Relaxed structures from a DFT study of Sb on O's site at the I1 stacking fault on (0001) in ZnO (P63mc)

They can include metastable forms and reference structures, such as a clean host or a free molecule. Learned potentials proposed many of the starting structures, and made any amorphous part.

A guest at one site (O107SbZn108, charge -1), relaxed in r2SCAN:
216
Lattice="9.7068 -5.6042 0 0 11.2085 0 -1.6178 0.934 23.4646" pbc="T T T"
Zn 9.69 -5.563 0.011
Zn 8.116 -2.836 0.011
Zn 3.251 0.041 0.011
Zn 6.496 -0.015 0
Zn 4.825 2.768 0.011
Zn 0.043 5.597 0.01
Zn 3.192 5.598 0.011
Zn 6.446 5.59 0
Zn 1.617 8.436 -0.001
O 4.853 -2.801 1.947
Sb 1.617 2.803 1.906
O 8.089 2.801 1.947
O 7.912 -2.838 1.981
O 3.353 -0.132 1.982
O 6.542 -0.041 1.98
O 5.029 2.767 1.981
O 6.4 5.563 1.98
O -0.056 5.773 1.981
O 3.293 5.776 1.981
O 1.617 8.488 1.98
O -0.12 11.073 1.981
Zn 4.971 -0.996 2.627
Zn 8.182 -0.988 2.591
Zn 1.617 -0.826 2.592
Zn 6.585 1.796 2.628
Zn 4.76 4.617 2.591
Zn 7.969 4.606 2.628
Zn 6.356 7.401 2.628
Zn 0.005 7.606 2.627
Zn 3.231 7.608 2.628
Zn 9.357 -3.938 2.776
Zn 3.585 1.669 2.778
Zn 1.62 5.076 2.777
O 1.618 -0.93 4.595
O 4.876 -0.949 4.613
O 8.092 -0.935 4.594
O 6.496 1.857 4.614
O 4.85 4.669 4.595
O 8.066 4.654 4.613
O -0.003 7.5 4.613
O 3.238 7.501 4.613
O 6.446 7.462 4.613
O -0.097 1.813 4.749
O 1.618 4.782 4.749
O 3.332 1.813 4.75
Zn 1.617 2.803 5.06
Zn 6.48 -0.005 5.229
Zn 6.463 5.6 5.229
Zn 1.617 8.417 5.229
Zn 4.853 -2.801 5.253
Zn 8.034 -2.776 5.268
Zn 3.241 -0.059 5.268
Zn 4.908 2.828 5.269
Zn 8.089 2.802 5.253
Zn -0.049 5.639 5.269
Zn 3.285 5.64 5.268
Zn -0.006 11.149 5.268
O 1.617 2.803 7.12
O 4.853 -2.801 7.229
O 8.066 -2.79 7.246
O 3.237 -0.025 7.245
O 6.472 0 7.212
O 4.876 2.814 7.246
O 8.089 2.803 7.229
O -0.022 5.619 7.246
O 3.256 5.619 7.245
O 6.471 5.605 7.212
O 1.617 8.407 7.212
O -0.002 11.184 7.245
Zn 4.865 -0.934 7.844
Zn 0.014 1.878 7.765
Zn 3.22 1.878 7.762
Zn 6.478 1.859 7.844
Zn 1.617 4.654 7.765
Zn 8.078 4.67 7.843
Zn 0.005 7.483 7.845
Zn 3.231 7.483 7.844
Zn 6.465 7.464 7.844
Zn 8.081 -0.929 7.855
Zn 4.861 4.676 7.852
Zn 1.617 10.266 7.852
O 4.86 -0.932 9.819
O 8.088 -0.933 9.828
O 0.003 1.871 9.766
O 3.23 1.872 9.763
O 6.473 1.863 9.819
O 1.617 4.667 9.766
O 4.854 4.673 9.825
O 8.084 4.67 9.819
O 0.002 7.477 9.82
O 3.234 7.478 9.819
O 6.469 7.469 9.82
O 1.616 10.273 9.824
Zn 4.854 -2.8 10.43
Zn 8.1 -2.81 10.413
Zn -0.003 0.015 10.41
Zn 3.237 0.015 10.405
Zn 6.474 -0.001 10.443
Zn 1.617 2.803 10.393
Zn 4.842 2.795 10.405
Zn 8.088 2.802 10.43
Zn 0.013 5.6 10.413
Zn 3.222 5.6 10.41
Zn 6.47 5.604 10.438
Zn 1.618 8.409 10.438
O 4.854 -2.8 12.408
O 8.093 -2.805 12.399
O -0.002 0.007 12.395
O 3.235 0.006 12.389
O 6.475 -0.002 12.42
O 1.616 2.803 12.38
O 4.848 2.8 12.389
O 8.087 2.801 12.408
O 0.005 5.602 12.399
O 3.229 5.603 12.395
O 6.47 5.603 12.414
O 1.618 8.408 12.414
Zn 8.087 -4.67 13.026
Zn 3.237 -1.859 13.019
Zn 6.476 -1.875 13.026
Zn 1.619 0.938 13.013
Zn 4.851 0.936 13.015
Zn 8.098 0.933 13.026
Zn 0.003 3.735 13.02
Zn 3.232 3.734 13.013
Zn 6.464 3.731 13.019
Zn 1.617 6.54 13.026
Zn 4.847 6.537 13.014
Zn -0.002 9.347 13.014
O 3.235 -1.865 14.989
O 6.47 -1.873 14.999
O 1.621 0.935 14.987
O 4.849 0.936 14.983
O 8.092 0.937 14.999
O 0.001 3.735 14.997
O 3.236 3.732 14.987
O 6.468 3.734 14.989
O 1.616 6.541 14.998
O 4.854 6.539 14.983
O 8.085 6.538 14.998
O -0.001 9.339 14.983
Zn 8.088 -2.804 15.624
Zn 3.24 -0.001 15.62
Zn 6.465 0.003 15.602
Zn 1.621 2.8 15.62
Zn 4.856 2.798 15.62
Zn 8.089 2.81 15.619
Zn 0 5.605 15.623
Zn 3.24 5.604 15.604
Zn 6.463 5.6 15.618
Zn 1.617 8.415 15.618
Zn 4.846 8.402 15.619
Zn 0.002 11.204 15.604
O 8.083 -2.806 17.597
O 3.25 -0.007 17.585
O 6.459 0.006 17.566
O 1.625 2.798 17.593
O 4.867 2.792 17.585
O 8.09 2.82 17.585
O 0 5.611 17.597
O 3.246 5.609 17.567
O 6.454 5.596 17.584
O 1.616 8.424 17.584
O 4.838 8.396 17.585
O 0.001 11.196 17.567
Zn 3.235 -1.868 18.246
Zn 6.447 -1.857 18.19
Zn 1.62 0.909 18.192
Zn 4.854 0.933 18.247
Zn 8.067 0.949 18.19
Zn 0 3.735 18.205
Zn 3.258 3.746 18.192
Zn 6.47 3.736 18.246
Zn 4.851 6.537 18.247
Zn 8.086 6.512 18.19
Zn 1.639 6.553 18.19
Zn 0 9.342 18.247
O 6.428 -1.842 20.149
O 8.044 0.958 20.149
O 8.089 6.487 20.149
O 1.662 6.563 20.149
O 3.235 -1.868 20.21
O 1.616 0.884 20.151
O 4.85 0.935 20.211
O 0 3.736 20.186
O 6.47 3.736 20.21
O 3.278 3.762 20.151
O 4.855 6.539 20.211
O 0 9.337 20.211
Zn 8.029 -2.837 20.682
Zn 1.677 2.768 20.684
Zn 0 5.673 20.681
Zn 4.852 -2.802 20.858
Zn -0.001 0.002 20.865
Zn 3.235 -0.001 20.859
Zn 6.473 -0.002 20.864
Zn 4.854 2.802 20.859
Zn 8.087 2.802 20.858
Zn 3.233 5.603 20.864
Zn 6.471 5.603 20.859
Zn 1.618 8.407 20.858
O 7.995 -2.856 22.622
O 1.71 2.749 22.624
O 0 5.712 22.621
O -0.001 0.036 22.833
O 3.25 0.002 22.821
O 6.502 -0.018 22.833
O 4.858 2.788 22.821
O 8.098 2.814 22.821
O 3.204 5.586 22.833
O 6.455 5.606 22.821
O 1.608 8.419 22.821
O 4.847 8.392 22.82
Zn -0.002 3.737 22.923
Zn 3.235 -1.868 23.444
Zn 6.471 3.736 23.444

A guest at one site (O107SbZn108, charge -1), relaxed in r2SCAN:
216
Lattice="9.7068 -5.6042 0 0 11.2085 0 -1.6178 0.934 23.4646" pbc="T T T"
Zn 7.974 -2.73 0.023
Zn 9.588 0.062 0.022
Zn 8.203 2.874 0.023
Zn 6.59 5.668 0.022
Zn 1.622 8.271 0.023
Zn 4.847 8.273 0.022
Zn 3.233 -0.404 0.172
Zn 1.266 3.002 0.17
Zn 5.203 3.004 0.171
O 8.064 -2.791 2.008
O 0.003 0.002 1.989
O 6.468 0.002 1.989
O 8.114 2.814 2.008
O -0.023 5.62 2.008
O 3.235 5.6 1.989
O 6.494 5.62 2.008
O 1.615 8.379 2.008
O 4.856 8.379 2.008
O 3.235 -0.111 2.145
O 1.521 2.857 2.142
O 4.95 2.858 2.144
Zn 3.236 1.868 2.454
Zn 6.471 -3.736 2.648
Zn 8.08 -0.929 2.624
Zn 8.097 4.675 2.624
Zn 0 7.472 2.648
Zn 3.235 7.462 2.624
Zn 4.902 -0.969 2.663
Zn -0.054 1.843 2.663
Zn 6.526 1.843 2.663
Zn 1.612 4.729 2.663
Zn 4.859 4.73 2.663
Zn 1.568 10.239 2.664
O 3.235 1.869 4.514
O 6.472 -3.736 4.623
O 4.874 -0.948 4.64
O 8.089 -0.934 4.607
O -0.022 1.857 4.64
O 6.494 1.857 4.64
O 1.616 4.695 4.64
O 4.855 4.696 4.64
O 8.089 4.67 4.607
O 0 7.472 4.623
O 3.235 7.472 4.607
O 1.596 10.26 4.641
Zn 8.083 -2.793 5.239
Zn 3.235 0.018 5.157
Zn 6.479 -0.005 5.247
Zn 1.633 2.793 5.161
Zn 4.838 2.793 5.157
Zn 8.096 2.811 5.238
Zn -0.01 5.605 5.239
Zn 3.235 5.613 5.247
Zn 6.482 5.605 5.239
Zn 1.622 8.396 5.239
Zn 4.849 8.396 5.238
Zn -0.008 11.205 5.248
O 8.087 -2.799 7.214
O -0.002 0.001 7.221
O 3.235 0.006 7.158
O 6.474 -0.002 7.22
O 1.621 2.8 7.162
O 4.848 2.799 7.158
O 8.092 2.806 7.213
O -0.004 5.604 7.214
O 3.234 5.605 7.22
O 6.476 5.605 7.214
O 1.62 8.402 7.214
O 4.851 8.401 7.213
Zn 6.472 -3.736 7.825
Zn 1.63 -0.928 7.8
Zn 4.84 -0.929 7.8
Zn 8.089 -0.934 7.831
Zn 0.011 1.877 7.807
Zn 3.235 1.868 7.788
Zn 6.46 1.877 7.799
Zn 1.616 4.656 7.807
Zn 4.854 4.656 7.799
Zn 8.091 4.671 7.831
Zn 0 7.471 7.825
Zn 3.236 7.47 7.831
O 6.472 -3.735 9.798
O 1.621 -0.93 9.778
O 4.848 -0.932 9.778
O 8.091 -0.935 9.801
O 0.004 1.871 9.787
O 3.235 1.869 9.771
O 6.466 1.872 9.778
O 1.617 4.665 9.787
O 4.852 4.665 9.778
O 8.09 4.67 9.802
O -0.001 7.47 9.798
O 3.236 7.471 9.802
Zn 4.854 -2.796 10.409
Zn 8.093 -2.804 10.415
Zn 0.005 0.001 10.407
Zn 3.235 0.004 10.406
Zn 6.467 0.002 10.395
Zn 1.622 2.799 10.413
Zn 4.85 2.801 10.406
Zn 8.084 2.798 10.409
Zn 0.004 5.602 10.415
Zn 3.237 5.599 10.407
Zn 6.464 5.601 10.403
Zn 1.617 8.413 10.403
O 4.854 -2.799 12.383
O 8.088 -2.801 12.393
O 3.234 -0.001 12.384
O 6.473 -0.001 12.371
O 1.62 2.801 12.393
O 4.853 2.804 12.384
O 8.086 2.8 12.383
O -0.002 5.604 12.393
O 3.239 5.604 12.386
O 6.465 5.602 12.377
O 1.617 8.413 12.377
O 0.002 11.205 12.386
Zn 6.467 -1.862 13.013
Zn 1.617 0.93 13.016
Zn 4.859 0.931 12.996
Zn 8.081 0.935 13.013
Zn -0.001 3.736 13.017
Zn 3.239 3.739 13.016
Zn 6.475 3.739 13.013
Zn 1.62 6.547 12.997
Zn 4.858 6.544 13.013
Zn 8.082 6.532 12.997
Zn -0.003 9.333 13.013
Zn 3.235 9.336 13.013
O 6.456 -1.857 14.979
O 1.617 0.926 14.989
O 4.864 0.928 14.96
O 8.072 0.941 14.979
O -0.007 3.74 14.991
O 3.242 3.74 14.989
O 6.485 3.746 14.979
O 4.869 6.547 14.979
O 8.077 6.531 14.961
O 1.618 6.552 14.961
O 0 9.322 14.979
O 3.234 9.324 14.979
Zn 4.853 -2.801 15.64
Zn 8.065 -2.814 15.584
Zn 3.256 -0.014 15.586
Zn 6.469 0.001 15.642
Zn 1.618 2.802 15.598
Zn 4.876 2.791 15.585
Zn 8.088 2.802 15.64
Zn -0.002 5.63 15.584
Zn 3.237 5.63 15.585
Zn 6.471 5.605 15.641
Zn 1.617 8.405 15.641
Zn -0.022 11.193 15.585
O 8.045 -2.828 17.543
O 3.279 -0.024 17.544
O 4.896 2.776 17.544
O 0.001 5.655 17.543
O 3.234 5.655 17.544
O -0.045 11.184 17.544
O 4.853 -2.802 17.604
O 6.473 -0.001 17.606
O 1.618 2.802 17.579
O 8.088 2.802 17.604
O 6.468 5.603 17.605
O 1.617 8.409 17.605
Zn 1.617 0.865 18.077
Zn -0.06 3.771 18.075
Zn 3.295 3.771 18.076
Zn 8.09 -4.669 18.258
Zn 3.236 -1.868 18.253
Zn 6.47 -1.869 18.253
Zn 4.851 0.935 18.26
Zn 8.089 0.935 18.253
Zn 6.472 3.736 18.253
Zn 1.617 6.536 18.258
Zn 4.853 6.54 18.253
Zn -0.002 9.34 18.253
O 1.617 0.827 20.017
O -0.094 3.79 20.015
O 3.329 3.79 20.016
O 8.119 -4.652 20.227
O 6.464 -1.854 20.215
O 8.073 0.932 20.215
O 4.821 0.952 20.228
O 6.476 3.75 20.215
O 1.617 6.502 20.227
O 4.868 6.537 20.215
O 0.009 9.328 20.215
O 3.225 9.329 20.215
Zn 1.617 2.803 20.318
Zn 4.853 -2.802 20.839
Zn 8.088 2.802 20.839
Zn 8.116 -2.768 20.869
Zn 0.042 0.007 20.87
Zn 3.191 0.007 20.87
Zn 6.445 0.015 20.858
Zn 4.825 2.837 20.871
Zn -0.016 5.563 20.869
Zn 3.251 5.563 20.87
Zn 6.496 5.619 20.859
Zn 1.617 8.377 20.858
O 4.852 -2.801 22.807
O 7.911 -2.767 22.839
O 3.291 -0.168 22.841
O 6.4 0.041 22.839
Sb 1.618 2.802 22.765
O 5.03 2.838 22.841
O 8.089 2.801 22.807
O 6.542 5.645 22.839
O -0.118 5.736 22.84
O 3.355 5.739 22.84
O 1.617 8.324 22.839
O -0.058 11.038 22.84
Zn -1.525 0.988 23.45
Zn 4.76 0.988 23.451
Zn 1.618 6.431 23.45
